Relaxed structures from a DFT study of B on Si's site at the extrinsic stacking fault on (111) in Si (Fd-3m)

They can include metastable forms, forms that only their symmetry keeps from distorting, and reference structures, such as a clean host or a free molecule. Many lattices were held, and may come from another functional. Learned potentials proposed many of the starting structures, and made any amorphous part.

A periodic cell with the fault and a point defect at one site (1 B and 239 Si atoms), relaxed in r2SCAN:
240
Lattice="11.54 -6.6626 0 0 13.3252 0 0 0 31.4439" pbc="T T T"
Si 5.769 -3.331 2.341
Si 9.616 -3.33 2.341
Si 0 0 2.341
Si 3.847 0 2.341
Si 7.693 0 2.342
Si 1.924 3.332 2.341
Si 5.77 3.332 2.341
Si 9.616 3.331 2.341
Si 0 6.662 2.341
Si 3.846 6.663 2.342
Si 7.692 6.663 2.341
Si 1.924 9.993 2.341
Si 7.692 -4.441 3.128
Si 1.924 -1.111 3.128
Si 5.771 -1.111 3.131
Si 9.616 -1.109 3.132
Si 0 2.222 3.128
Si 3.847 2.221 3.128
Si 7.692 2.221 3.132
Si 1.923 5.553 3.131
Si 5.769 5.552 3.132
Si 9.616 5.552 3.128
Si 0 8.883 3.128
Si 3.847 8.883 3.131
Si 7.692 -4.441 5.484
Si 1.923 -1.11 5.484
Si 5.771 -1.111 5.489
Si 9.617 -1.109 5.489
Si 0 2.221 5.484
Si 3.847 2.221 5.485
Si 7.692 2.22 5.489
Si 1.923 5.554 5.489
Si 5.769 5.551 5.489
Si 9.616 5.552 5.485
Si 0 8.883 5.484
Si 3.848 8.883 5.489
Si 9.615 -5.551 6.27
Si 3.846 -2.221 6.276
Si 7.695 -2.222 6.279
Si 1.925 1.111 6.27
Si 5.768 1.109 6.279
Si 9.616 1.113 6.279
Si 0 4.441 6.276
Si 3.844 4.44 6.279
Si 7.693 4.442 6.276
Si 1.923 7.776 6.278
Si 5.772 7.772 6.279
Si 0 11.103 6.27
Si 9.617 -5.552 8.624
Si 3.845 -2.22 8.632
Si 7.699 -2.224 8.637
Si 1.924 1.11 8.625
Si 5.765 1.107 8.637
Si 9.617 1.117 8.637
Si 0 4.44 8.633
Si 3.842 4.439 8.637
Si 7.695 4.443 8.633
Si 1.924 7.779 8.637
Si 5.776 7.77 8.637
Si 0 11.104 8.625
Si 5.77 -3.332 9.417
Si 9.623 -3.337 9.429
Si 0 0 9.401
Si 3.838 -0.002 9.43
Si 7.694 0 9.419
Si 1.917 3.325 9.429
Si 5.77 3.331 9.417
Si 9.619 3.339 9.43
Si 0 6.663 9.417
Si 3.847 6.662 9.419
Si 7.702 6.66 9.429
Si 1.921 10.002 9.429
Si 0.001 0 11.745
Si 5.77 -3.331 11.769
Si 9.634 -3.349 11.787
Si 3.824 -0.006 11.787
Si 7.694 -0.001 11.772
Si 1.908 3.314 11.787
Si 5.772 3.331 11.769
Si 9.624 3.354 11.787
Si 0.001 6.661 11.769
Si 3.848 6.662 11.772
Si 7.717 6.657 11.787
Si 1.918 10.016 11.787
Si 7.694 -4.442 12.563
Si 1.892 -1.093 12.62
Si 5.763 -1.108 12.557
Si 9.619 -1.119 12.557
Si 0.001 2.184 12.62
Si 3.848 2.221 12.563
Si 7.701 2.226 12.557
Si 1.923 5.543 12.557
Si 5.779 5.554 12.557
Si 9.649 5.57 12.621
Si 0.001 8.883 12.563
Si 3.841 8.889 12.557
Si 7.699 -4.445 14.934
Si 5.735 -1.101 14.927
Si 9.627 -1.147 14.926
Si 3.843 2.218 14.934
Si 7.721 2.245 14.927
Si 1.916 5.516 14.927
Si 5.807 5.561 14.926
Si 0.001 8.888 14.934
Si 3.821 8.909 14.926
Si 1.702 -0.983 15.01
Si 0.002 1.966 15.009
Si 9.839 5.679 15.01
Si 9.664 -3.39 15.699
Si 5.768 -3.33 15.706
B 0 0.001 15.712
Si 3.774 -0.012 15.699
Si 7.695 -0.001 15.701
Si 1.878 3.273 15.699
Si 5.774 3.332 15.706
Si 9.644 3.399 15.699
Si 0.001 6.658 15.706
Si 3.848 6.662 15.701
Si 7.768 6.651 15.699
Si 1.897 10.063 15.698
Si 0 0 17.787
Si 9.616 -3.344 18.045
Si 3.837 0.008 18.046
Si 1.926 3.318 18.045
Si 9.63 3.336 18.045
Si 7.705 6.67 18.045
Si 1.912 9.999 18.045
Si 5.765 -3.328 18.054
Si 7.694 0 18.051
Si 5.776 3.334 18.054
Si 0.001 6.656 18.054
Si 3.848 6.662 18.051
Si 9.665 -5.58 18.791
Si 3.839 -2.216 18.835
Si 7.696 -2.224 18.837
Si 1.875 1.082 18.79
Si 5.767 1.109 18.837
Si 9.62 1.114 18.837
Si 0.001 4.432 18.836
Si 3.845 4.438 18.836
Si 7.702 4.446 18.835
Si 1.923 7.777 18.836
Si 5.775 7.773 18.836
Si 0.001 11.16 18.791
Si 9.634 -5.562 21.173
Si 3.847 -2.221 21.206
Si 7.696 -2.222 21.208
Si 1.907 1.101 21.172
Si 5.768 1.109 21.208
Si 9.617 1.113 21.208
Si 0.001 4.442 21.206
Si 3.845 4.44 21.207
Si 7.694 4.442 21.206
Si 1.924 7.776 21.207
Si 5.773 7.772 21.207
Si 0 11.123 21.172
Si 5.771 -3.331 21.999
Si 9.62 -3.342 21.988
Si 0 0 22.001
Si 3.836 0.003 21.988
Si 7.694 0 21.999
Si 1.921 3.32 21.988
Si 5.77 3.331 21.999
Si 9.626 3.339 21.988
Si 0.001 6.663 21.999
Si 3.847 6.663 21.999
Si 7.705 6.666 21.987
Si 1.915 10.002 21.987
Si 9.617 -3.336 24.344
Si 3.842 0.002 24.344
Si 1.923 3.327 24.344
Si 9.621 3.334 24.344
Si 7.698 6.665 24.344
Si 1.919 9.997 24.344
Si 5.77 -3.331 24.352
Si 0 0 24.353
Si 7.693 0 24.352
Si 5.77 3.332 24.352
Si 0 6.663 24.352
Si 3.847 6.663 24.352
Si 7.694 -4.442 25.138
Si 1.923 -1.11 25.139
Si 5.767 -1.108 25.135
Si 9.617 -1.114 25.135
Si 0 2.22 25.139
Si 3.846 2.221 25.138
Si 7.697 2.223 25.135
Si 1.923 5.549 25.135
Si 5.773 5.555 25.135
Si 9.617 5.553 25.139
Si 0 8.884 25.138
Si 3.843 8.886 25.135
Si 7.693 -4.441 27.495
Si 1.923 -1.11 27.495
Si 5.768 -1.109 27.493
Si 9.617 -1.112 27.493
Si 0 2.221 27.496
Si 3.846 2.221 27.495
Si 7.695 2.222 27.493
Si 1.923 5.551 27.493
Si 5.772 5.553 27.493
Si 9.616 5.553 27.495
Si 0 8.884 27.495
Si 3.845 8.885 27.492
Si 9.617 -5.552 28.284
Si 3.846 -2.22 28.283
Si 7.692 -2.22 28.282
Si 1.923 1.111 28.284
Si 5.771 1.112 28.282
Si 9.617 1.11 28.282
Si 0 4.442 28.283
Si 3.848 4.443 28.281
Si 7.694 4.442 28.283
Si 1.923 7.772 28.281
Si 5.769 7.774 28.281
Si 0 11.105 28.284
Si 9.616 -5.552 30.641
Si 3.846 -2.221 30.64
Si 7.693 -2.22 30.639
Si 1.923 1.111 30.641
Si 5.771 1.111 30.639
Si 9.617 1.11 30.639
Si 0 4.442 30.64
Si 3.847 4.442 30.639
Si 7.693 4.442 30.64
Si 1.923 7.773 30.639
Si 5.769 7.774 30.639
Si 0 11.104 30.641
Si 5.769 -3.331 31.428
Si 9.616 -3.33 31.428
Si 0 0 31.429
Si 3.848 0 31.428
Si 7.693 0 31.429
Si 1.924 3.332 31.428
Si 5.77 3.332 31.428
Si 9.616 3.331 31.428
Si 0 6.662 31.428
Si 3.846 6.663 31.428
Si 7.692 6.663 31.428
Si 1.924 9.993 31.428

A periodic cell with the fault and a point defect at one site (1 B and 239 Si atoms), relaxed in r2SCAN:
240
Lattice="11.54 -6.6626 0 0 13.3252 0 0 0 31.4439" pbc="T T T"
Si 5.77 -3.331 2.343
Si 9.618 -3.332 2.343
Si 3.847 0 2.343
Si 7.695 -0.001 2.346
Si 1.924 3.331 2.343
Si 5.77 3.331 2.343
Si 9.616 3.331 2.343
Si 0.001 6.662 2.343
Si 3.847 6.664 2.345
Si 7.693 6.662 2.343
Si 11.539 6.662 2.346
Si 1.924 9.994 2.343
Si 7.694 -4.442 3.13
Si 1.924 -1.11 3.132
Si 5.77 -1.11 3.132
Si 9.62 -1.112 3.135
Si 0.001 2.221 3.132
Si 3.847 2.221 3.13
Si 7.693 2.221 3.132
Si 1.924 5.552 3.132
Si 5.77 5.552 3.132
Si 9.614 5.551 3.135
Si 0 8.883 3.13
Si 3.847 8.886 3.134
Si 7.694 -4.442 5.486
Si 1.924 -1.109 5.489
Si 5.77 -1.109 5.489
Si 9.622 -1.113 5.493
Si 0.002 2.221 5.489
Si 3.847 2.221 5.486
Si 7.692 2.221 5.489
Si 9.612 5.55 5.493
Si 1.925 5.551 5.489
Si 5.769 5.551 5.489
Si 0 8.884 5.486
Si 3.847 8.889 5.493
Si 9.617 -5.552 6.274
Si 3.847 -2.214 6.287
Si 7.694 -2.221 6.274
Si 1.925 1.111 6.278
Si 5.769 1.111 6.278
Si 9.617 1.11 6.274
Si 0.007 4.438 6.287
Si 3.847 4.44 6.278
Si 7.687 4.438 6.287
Si 1.924 7.774 6.274
Si 5.77 7.774 6.274
Si 0 11.104 6.274
Si 9.616 -5.553 8.629
Si 3.847 -2.203 8.648
Si 7.695 -2.22 8.629
Si 1.928 1.113 8.634
Si 5.766 1.113 8.634
Si 9.618 1.109 8.629
Si 0.015 4.433 8.647
Si 3.847 4.437 8.634
Si 7.68 4.434 8.647
Si 1.925 7.774 8.629
Si 5.769 7.775 8.629
Si -0.001 11.105 8.629
Si 5.77 -3.329 9.417
Si 9.619 -3.332 9.417
Si 0.002 0.001 9.415
Si 7.692 0.001 9.415
Si 9.615 3.33 9.417
Si 0.002 6.661 9.417
Si 3.847 6.661 9.415
Si 7.692 6.662 9.417
Si 1.924 9.996 9.417
Si 3.847 0.02 9.452
Si 1.941 3.322 9.451
Si 5.754 3.322 9.451
Si 5.769 -3.324 11.768
Si 9.621 -3.335 11.768
Si 0.005 0.002 11.766
Si 7.689 0.003 11.766
Si 3.847 0.056 11.814
Si 1.971 3.303 11.813
Si 5.724 3.304 11.813
Si 9.612 3.328 11.768
Si 0.005 6.658 11.768
Si 3.847 6.658 11.766
Si 7.689 6.66 11.768
Si 1.923 10 11.768
Si 7.692 -4.442 12.554
Si 1.931 -1.102 12.559
Si 5.762 -1.101 12.56
Si 9.615 -1.11 12.552
Si 0.011 2.223 12.559
Si 7.683 2.224 12.56
Si 1.927 5.541 12.559
Si 5.767 5.542 12.559
Si 9.618 5.553 12.552
Si 0.001 8.882 12.554
Si 3.847 8.882 12.552
Si 3.848 2.222 12.821
Si 7.693 -4.442 14.923
Si 1.969 -1.051 14.928
Si 5.725 -1.05 14.929
Si 9.62 -1.113 14.923
Si 0.074 2.229 14.928
B 3.846 2.221 14.919
Si 7.619 2.23 14.929
Si 1.952 5.483 14.929
Si 5.741 5.483 14.929
Si 9.613 5.549 14.923
Si 0.001 8.883 14.923
Si 3.847 8.887 14.923
Si 3.847 0.257 15.621
Si 2.145 3.202 15.62
Si 5.548 3.202 15.62
Si 5.763 -3.294 15.699
Si 9.652 -3.344 15.699
Si 0.004 0.002 15.697
Si 7.689 0.002 15.697
Si 9.582 3.318 15.699
Si 0.028 6.637 15.699
Si 7.665 6.637 15.699
Si 3.846 6.657 15.697
Si 1.931 10.031 15.699
Si 5.768 -3.327 18.047
Si 9.622 -3.333 18.047
Si 0.008 0.004 18.047
Si 3.847 0.032 17.986
Si 7.686 0.003 18.047
Si 1.951 3.315 17.985
Si 5.742 3.314 17.985
Si 9.611 3.329 18.047
Si 0.004 6.657 18.047
Si 3.846 6.653 18.047
Si 7.689 6.657 18.047
Si 1.926 9.999 18.047
Si 3.847 -2.19 18.807
Si 7.696 -2.219 18.834
Si 1.934 1.116 18.836
Si 5.759 1.116 18.836
Si 9.616 1.105 18.835
Si 0.026 4.425 18.807
Si 3.847 4.428 18.835
Si 7.667 4.425 18.807
Si 11.537 4.444 18.834
Si 1.927 7.774 18.834
Si 5.766 7.773 18.834
Si 9.617 7.768 18.834
Si 3.847 -2.209 21.188
Si 7.696 -2.222 21.207
Si 1.925 1.111 21.207
Si 5.769 1.11 21.207
Si 9.618 1.107 21.207
Si 0.011 4.435 21.188
Si 3.847 4.439 21.206
Si 7.683 4.435 21.188
Si 11.538 4.441 21.207
Si 1.925 7.774 21.207
Si 5.769 7.774 21.207
Si 9.615 7.77 21.207
Si 5.766 -3.327 21.992
Si 9.623 -3.331 21.992
Si 0.001 0 21.999
Si 3.847 0.002 22.002
Si 7.693 -0.001 21.999
Si 1.926 3.329 22.001
Si 5.768 3.329 22.001
Si 9.611 3.331 21.992
Si 0.003 6.656 21.992
Si 3.847 6.661 21.999
Si 7.691 6.656 21.992
Si 1.927 9.998 21.992
Si 5.768 -3.33 24.348
Si 9.62 -3.331 24.348
Si 9.614 3.332 24.348
Si 0.001 6.659 24.348
Si 7.693 6.659 24.348
Si 1.926 9.995 24.348
Si 0 -0.001 24.353
Si 3.847 -0.001 24.355
Si 7.694 -0.001 24.353
Si 1.924 3.331 24.354
Si 5.771 3.331 24.355
Si 3.847 6.662 24.353
Si 7.694 -4.442 25.133
Si 1.923 -1.111 25.141
Si 5.77 -1.111 25.141
Si 9.618 -1.111 25.14
Si 0.001 2.22 25.141
Si 3.847 2.22 25.142
Si 7.694 2.22 25.142
Si 1.924 5.552 25.141
Si 5.77 5.552 25.141
Si 9.617 5.551 25.14
Si 0 8.883 25.133
Si 3.847 8.884 25.139
Si 7.694 -4.442 27.492
Si 1.923 -1.111 27.498
Si 5.771 -1.111 27.498
Si 9.617 -1.111 27.496
Si 0 2.22 27.497
Si 3.847 2.221 27.499
Si 7.694 2.221 27.498
Si 1.924 5.552 27.497
Si 5.771 5.552 27.498
Si 9.617 5.552 27.496
Si 0 8.883 27.492
Si 3.847 8.884 27.496
Si 9.616 -5.552 28.284
Si 3.847 -2.221 28.285
Si 7.694 -2.222 28.284
Si 1.923 1.11 28.286
Si 5.771 1.11 28.286
Si 9.618 1.11 28.284
Si 0 4.441 28.285
Si 3.847 4.442 28.286
Si 7.694 4.441 28.286
Si 1.923 7.773 28.284
Si 5.771 7.774 28.284
Si 0 11.103 28.284
Si 9.616 -5.553 30.642
Si 3.847 -2.221 30.642
Si 7.694 -2.222 30.642
Si 1.923 1.11 30.643
Si 5.771 1.11 30.643
Si 9.617 1.11 30.642
Si 0 4.441 30.642
Si 3.847 4.442 30.643
Si 7.694 4.442 30.642
Si 1.923 7.773 30.641
Si 5.771 7.773 30.642
Si 0 11.104 30.642
Si 5.77 -3.331 31.43
Si 9.617 -3.332 31.43
Si 3.847 0 31.43
Si 7.695 -0.001 31.432
Si 1.924 3.331 31.43
Si 5.77 3.331 31.43
Si 9.617 3.331 31.43
Si 0.001 6.662 31.43
Si 3.847 6.664 31.431
Si 7.693 6.662 31.43
Si 1.924 9.994 31.43
Si -0.001 13.324 31.432

A periodic cell with the fault and a point defect at one site (1 B and 239 Si atoms), relaxed in r2SCAN:
240
Lattice="11.54 -6.6626 0 0 13.3252 0 0 0 31.4439" pbc="T T T"
Si 5.77 -3.332 2.346
Si 9.617 -3.332 2.346
Si 3.846 -0.001 2.345
Si 1.923 3.331 2.345
Si 5.77 3.331 2.345
Si 9.616 3.33 2.346
Si 0 6.662 2.346
Si 7.693 6.662 2.346
Si 1.923 9.994 2.346
Si 7.696 -0.002 2.351
Si 3.847 6.665 2.351
Si 11.537 6.661 2.351
Si 7.693 -4.442 3.133
Si 1.923 -1.112 3.136
Si 5.769 -1.111 3.136
Si 9.621 -1.113 3.141
Si 0 2.221 3.135
Si 3.846 2.22 3.131
Si 7.693 2.221 3.135
Si 9.613 5.549 3.141
Si 1.923 5.551 3.136
Si 5.77 5.551 3.135
Si 0 8.883 3.134
Si 3.847 8.887 3.141
Si 7.693 -4.443 5.489
Si 1.923 -1.109 5.492
Si 5.769 -1.11 5.492
Si 9.625 -1.116 5.5
Si 0.001 2.219 5.492
Si 3.846 2.22 5.486
Si 7.691 2.219 5.492
Si 9.607 5.546 5.5
Si 1.924 5.551 5.492
Si 5.768 5.551 5.492
Si 0 8.883 5.489
Si 3.846 8.893 5.5
Si 3.846 -2.209 6.298
Si 7.694 -2.222 6.278
Si 1.924 1.111 6.278
Si 5.768 1.11 6.278
Si 9.617 1.108 6.278
Si 0.011 4.435 6.297
Si 3.846 4.44 6.278
Si 7.682 4.434 6.297
Si 11.538 4.441 6.278
Si 1.924 7.774 6.278
Si 5.769 7.774 6.278
Si 9.616 7.771 6.278
Si 7.695 -2.22 8.633
Si 1.934 1.116 8.632
Si 5.758 1.116 8.631
Si 9.616 1.107 8.633
Si 3.846 4.428 8.632
Si 11.537 4.443 8.633
Si 1.925 7.774 8.632
Si 5.766 7.773 8.633
Si 9.616 7.769 8.632
Si 3.846 -2.19 8.661
Si 0.026 4.426 8.661
Si 7.666 4.425 8.66
Si 5.767 -3.327 9.416
Si 9.622 -3.332 9.416
Si 0.007 0.004 9.414
Si 7.685 0.003 9.414
Si 9.611 3.33 9.416
Si 0.002 6.657 9.416
Si 3.846 6.653 9.414
Si 7.689 6.657 9.416
Si 1.925 9.999 9.416
Si 3.846 0.032 9.479
Si 1.951 3.315 9.478
Si 5.741 3.314 9.478
Si 5.762 -3.296 11.766
Si 9.651 -3.344 11.766
Si 0.004 0.002 11.767
Si 7.689 0.002 11.767
Si 3.846 0.256 11.845
Si 2.144 3.203 11.844
Si 5.547 3.202 11.845
Si 9.581 3.319 11.766
Si 0.027 6.638 11.766
Si 7.665 6.637 11.766
Si 3.846 6.657 11.767
Si 1.93 10.03 11.766
Si 1.968 -1.051 12.536
Si 5.725 -1.051 12.536
Si 9.619 -1.113 12.543
Si 0.073 2.229 12.536
B 3.845 2.221 12.547
Si 7.618 2.23 12.536
Si 1.951 5.483 12.536
Si 5.74 5.483 12.536
Si 9.613 5.549 12.543
Si 0 8.883 12.542
Si 3.846 8.887 12.543
Si 7.693 8.882 12.542
Si 3.847 2.221 14.645
Si 7.692 -4.442 14.912
Si 1.931 -1.103 14.906
Si 5.762 -1.102 14.905
Si 9.615 -1.111 14.913
Si 0.01 2.223 14.906
Si 7.682 2.223 14.905
Si 1.927 5.541 14.905
Si 5.766 5.541 14.906
Si 9.617 5.552 14.913
Si 0 8.882 14.912
Si 3.846 8.882 14.913
Si 5.769 -3.325 15.697
Si 9.621 -3.335 15.697
Si 0.004 0.002 15.698
Si 7.689 0.002 15.698
Si 3.846 0.055 15.652
Si 1.971 3.303 15.651
Si 5.723 3.304 15.652
Si 9.611 3.327 15.697
Si 0.005 6.658 15.697
Si 3.846 6.657 15.698
Si 7.688 6.659 15.697
Si 1.923 10 15.697
Si 5.77 -3.329 18.046
Si 9.619 -3.333 18.046
Si 0.002 0 18.047
Si 3.847 0.02 18.012
Si 7.692 0.001 18.047
Si 1.941 3.321 18.012
Si 5.753 3.321 18.012
Si 9.615 3.329 18.046
Si 0.003 6.66 18.046
Si 3.847 6.66 18.047
Si 7.691 6.661 18.046
Si 1.924 9.996 18.046
Si 3.847 -2.204 18.82
Si 7.696 -2.22 18.838
Si 1.928 1.113 18.833
Si 5.766 1.112 18.833
Si 9.618 1.107 18.838
Si 0.015 4.433 18.82
Si 3.847 4.437 18.833
Si 7.679 4.433 18.82
Si 11.538 4.442 18.838
Si 1.926 7.774 18.838
Si 5.769 7.774 18.838
Si 9.617 7.77 18.838
Si 3.847 -2.215 21.199
Si 7.695 -2.221 21.211
Si 1.925 1.111 21.207
Si 5.769 1.111 21.207
Si 9.618 1.109 21.211
Si 0.006 4.438 21.198
Si 3.847 4.44 21.207
Si 7.688 4.438 21.198
Si 1.925 7.774 21.211
Si 5.77 7.773 21.211
Si 9.616 7.772 21.211
Si -0.001 11.104 21.211
Si 5.768 -3.329 21.998
Si 9.621 -3.331 21.999
Si 0.002 0 22.001
Si 3.847 0.001 22.002
Si 7.693 0 22.001
Si 1.925 3.33 22.002
Si 5.769 3.33 22.002
Si 9.614 3.332 21.999
Si 0.002 6.659 21.999
Si 3.847 6.661 22.001
Si 7.693 6.659 21.999
Si 1.926 9.996 21.999
Si 5.769 -3.331 24.354
Si 9.619 -3.331 24.354
Si 0.001 0 24.355
Si 3.847 0 24.356
Si 7.693 0 24.356
Si 1.924 3.331 24.356
Si 5.77 3.331 24.356
Si 9.615 3.331 24.354
Si 0.001 6.661 24.354
Si 3.847 6.662 24.356
Si 7.693 6.66 24.354
Si 1.925 9.995 24.354
Si 7.694 -4.442 25.14
Si 1.924 -1.111 25.144
Si 5.77 -1.111 25.144
Si 9.617 -1.111 25.143
Si 0.001 2.22 25.144
Si 3.847 2.22 25.145
Si 7.693 2.22 25.144
Si 1.924 5.552 25.144
Si 5.77 5.551 25.144
Si 9.617 5.552 25.143
Si 0 8.883 25.14
Si 3.847 8.883 25.143
Si 7.693 -4.442 27.498
Si 1.923 -1.111 27.5
Si 5.77 -1.111 27.501
Si 9.617 -1.111 27.5
Si 0 2.22 27.5
Si 3.847 2.22 27.502
Si 7.693 2.22 27.501
Si 1.923 5.552 27.5
Si 5.77 5.552 27.5
Si 9.617 5.552 27.5
Si 0 8.883 27.498
Si 3.847 8.883 27.5
Si 9.617 -5.553 28.288
Si 3.847 -2.222 28.288
Si 7.693 -2.222 28.288
Si 1.923 1.11 28.29
Si 5.771 1.11 28.29
Si 9.617 1.11 28.288
Si 0 4.441 28.288
Si 3.847 4.442 28.29
Si 7.694 4.441 28.288
Si 1.923 7.773 28.288
Si 5.77 7.773 28.288
Si 0 11.104 28.288
Si 9.617 -5.553 30.645
Si 3.847 -2.222 30.645
Si 7.693 -2.221 30.646
Si 1.922 1.109 30.647
Si 5.771 1.109 30.647
Si 9.617 1.11 30.646
Si 0 4.441 30.645
Si 3.847 4.442 30.647
Si 7.694 4.441 30.645
Si 1.923 7.773 30.645
Si 5.77 7.773 30.645
Si 0 11.104 30.645
Si 5.77 -3.332 31.434
Si 9.617 -3.332 31.434
Si 3.847 -0.001 31.433
Si 7.695 -0.001 31.437
Si 1.923 3.331 31.433
Si 5.77 3.331 31.433
Si 9.617 3.331 31.434
Si 0 6.662 31.434
Si 3.847 6.664 31.437
Si 7.693 6.662 31.434
Si 11.539 6.661 31.437
Si 1.924 9.993 31.434

A periodic cell with the fault and a point defect at one site (1 B and 239 Si atoms), relaxed in r2SCAN:
240
Lattice="11.54 -6.6626 0 0 13.3252 0 0 0 31.4439" pbc="T T T"
Si 9.618 -3.333 2.35
Si 0 -0.001 2.345
Si 3.845 -0.001 2.35
Si 7.693 -0.001 2.347
Si 1.922 3.329 2.35
Si 9.617 3.332 2.349
Si 3.847 6.662 2.346
Si 7.695 6.662 2.349
Si 1.923 9.995 2.349
Si 5.775 -3.335 2.354
Si 5.765 3.328 2.354
Si 0 6.668 2.354
Si 7.699 -4.446 3.148
Si 1.921 -1.11 3.138
Si 5.77 -1.111 3.135
Si 9.617 -1.111 3.135
Si 0 2.218 3.138
Si 3.84 2.217 3.148
Si 7.693 2.22 3.135
Si 1.923 5.552 3.135
Si 5.77 5.551 3.135
Si 9.618 5.552 3.138
Si 0 8.89 3.148
Si 3.847 8.883 3.135
Si 7.708 -4.45 5.509
Si 1.918 -1.108 5.494
Si 5.769 -1.112 5.49
Si 9.618 -1.11 5.49
Si 0 2.215 5.494
Si 3.832 2.212 5.51
Si 7.692 2.221 5.49
Si 1.922 5.552 5.49
Si 5.77 5.551 5.49
Si 9.621 5.555 5.494
Si 0 8.9 5.509
Si 3.847 8.884 5.49
Si 9.634 -5.563 6.313
Si 3.843 -2.22 6.276
Si 7.694 -2.222 6.278
Si 1.906 1.1 6.313
Si 5.768 1.109 6.278
Si 9.616 1.111 6.278
Si 0 4.438 6.276
Si 3.845 4.441 6.278
Si 7.696 4.443 6.276
Si 1.923 7.774 6.278
Si 5.771 7.772 6.278
Si 0 11.124 6.313
Si 3.837 -2.216 8.63
Si 7.696 -2.223 8.631
Si 5.766 1.109 8.631
Si 9.617 1.114 8.631
Si 0 4.431 8.63
Si 3.844 4.439 8.631
Si 7.702 4.446 8.63
Si 1.922 7.776 8.631
Si 5.773 7.771 8.631
Si 9.666 -5.581 8.678
Si 1.873 1.082 8.678
Si 0 11.161 8.678
Si 5.764 -3.328 9.407
Si 9.615 -3.344 9.416
Si 3.835 0.007 9.416
Si 7.693 0 9.414
Si 1.925 3.318 9.416
Si 5.775 3.334 9.407
Si 9.629 3.336 9.416
Si 0 6.656 9.407
Si 3.846 6.662 9.413
Si 7.704 6.67 9.416
Si 1.911 9.999 9.416
Si 0 -0.001 9.679
Si 9.663 -3.389 11.765
Si 5.766 -3.33 11.757
B 0 0 11.754
Si 3.773 -0.012 11.765
Si 7.693 0 11.765
Si 1.876 3.273 11.765
Si 5.773 3.333 11.758
Si 9.643 3.401 11.765
Si 0 6.658 11.758
Si 3.847 6.662 11.765
Si 7.766 6.651 11.764
Si 1.896 10.063 11.765
Si 7.697 -4.444 12.53
Si 5.734 -1.101 12.538
Si 9.626 -1.146 12.538
Si 1.702 -0.983 12.455
Si 0 1.966 12.456
Si 3.842 2.218 12.53
Si 7.72 2.247 12.538
Si 1.914 5.516 12.538
Si 5.806 5.562 12.538
Si 9.837 5.68 12.456
Si 0 8.888 12.53
Si 3.82 8.909 12.538
Si 1.892 -1.093 14.845
Si 0 2.185 14.846
Si 9.648 5.57 14.845
Si 7.693 -4.442 14.901
Si 5.761 -1.108 14.908
Si 9.618 -1.119 14.908
Si 3.847 2.221 14.901
Si 7.7 2.226 14.908
Si 1.922 5.544 14.908
Si 5.779 5.554 14.908
Si 0 8.883 14.901
Si 3.84 8.889 14.908
Si 5.769 -3.331 15.695
Si 9.633 -3.348 15.678
Si 0 0 15.719
Si 3.824 -0.006 15.677
Si 7.693 0 15.692
Si 1.907 3.314 15.678
Si 5.771 3.331 15.696
Si 9.623 3.353 15.677
Si 0 6.662 15.695
Si 3.847 6.662 15.692
Si 7.716 6.657 15.677
Si 1.917 10.016 15.677
Si 5.771 -3.332 18.045
Si 9.623 -3.338 18.033
Si 3.838 -0.003 18.033
Si 7.694 -0.001 18.042
Si 1.918 3.325 18.034
Si 5.77 3.33 18.045
Si 9.62 3.339 18.033
Si 0 6.663 18.045
Si 3.847 6.662 18.042
Si 7.703 6.66 18.033
Si 1.921 10.002 18.033
Si 0.001 -0.001 18.061
Si 9.617 -5.553 18.842
Si 3.845 -2.22 18.834
Si 7.699 -2.224 18.829
Si 1.924 1.11 18.843
Si 5.765 1.106 18.83
Si 9.616 1.116 18.83
Si 0 4.439 18.835
Si 3.842 4.439 18.83
Si 7.696 4.442 18.834
Si 1.924 7.779 18.83
Si 5.776 7.769 18.829
Si 0 11.104 18.842
Si 9.616 -5.552 21.214
Si 3.846 -2.221 21.208
Si 7.696 -2.222 21.205
Si 1.925 1.11 21.215
Si 5.769 1.108 21.205
Si 9.617 1.112 21.205
Si 0.001 4.44 21.209
Si 3.845 4.44 21.205
Si 7.695 4.441 21.208
Si 1.924 7.775 21.205
Si 5.772 7.771 21.205
Si 0.001 11.102 21.214
Si 5.771 -3.332 21.998
Si 9.617 -3.331 22.004
Si 0.001 -0.001 22.005
Si 3.848 -0.001 22.004
Si 7.694 -0.001 21.998
Si 1.924 3.331 22.004
Si 5.77 3.33 21.998
Si 9.617 3.33 22.004
Si 0.001 6.663 21.998
Si 3.847 6.662 21.998
Si 7.693 6.661 22.004
Si 1.925 9.993 22.004
Si 5.771 -3.332 24.354
Si 9.617 -3.331 24.358
Si 0 -0.001 24.36
Si 3.848 -0.001 24.358
Si 7.694 -0.001 24.354
Si 1.924 3.331 24.358
Si 5.77 3.33 24.354
Si 9.616 3.33 24.358
Si 0 6.662 24.354
Si 3.847 6.662 24.354
Si 7.693 6.662 24.358
Si 1.925 9.993 24.358
Si 7.693 -4.442 25.145
Si 1.924 -1.111 25.147
Si 5.771 -1.112 25.145
Si 9.617 -1.11 25.145
Si 0 2.221 25.147
Si 3.847 2.22 25.145
Si 7.693 2.22 25.145
Si 1.924 5.553 25.145
Si 5.77 5.551 25.145
Si 9.616 5.551 25.147
Si 0 8.883 25.145
Si 3.848 8.882 25.145
Si 7.693 -4.442 27.501
Si 1.924 -1.112 27.503
Si 5.771 -1.112 27.502
Si 9.617 -1.11 27.502
Si 0 2.221 27.503
Si 3.847 2.22 27.501
Si 7.693 2.22 27.502
Si 1.923 5.552 27.502
Si 5.77 5.551 27.502
Si 9.616 5.551 27.503
Si 0 8.883 27.501
Si 3.847 8.883 27.502
Si 9.616 -5.553 28.29
Si 3.848 -2.222 28.292
Si 7.694 -2.222 28.291
Si 1.924 1.11 28.29
Si 5.77 1.109 28.291
Si 9.617 1.11 28.29
Si 0 4.442 28.293
Si 3.846 4.441 28.29
Si 7.692 4.44 28.292
Si 1.924 7.773 28.29
Si 5.771 7.772 28.29
Si 0 11.103 28.29
Si 9.617 -5.553 30.646
Si 7.694 -2.222 30.647
Si 1.924 1.11 30.647
Si 5.769 1.109 30.647
Si 9.617 1.11 30.647
Si 3.846 4.441 30.647
Si 1.923 7.773 30.647
Si 5.771 7.772 30.647
Si 0 11.104 30.646
Si 3.848 -2.222 30.65
Si 0 4.443 30.651
Si 7.692 4.44 30.65
Si 5.773 -3.334 31.439
Si 9.617 -3.333 31.437
Si 0 -0.001 31.434
Si 3.846 0 31.437
Si 7.693 -0.001 31.435
Si 1.923 3.33 31.437
Si 5.767 3.329 31.439
Si 9.617 3.331 31.437
Si 0 6.665 31.439
Si 3.847 6.662 31.434
Si 7.694 6.662 31.437
Si 1.923 9.994 31.437
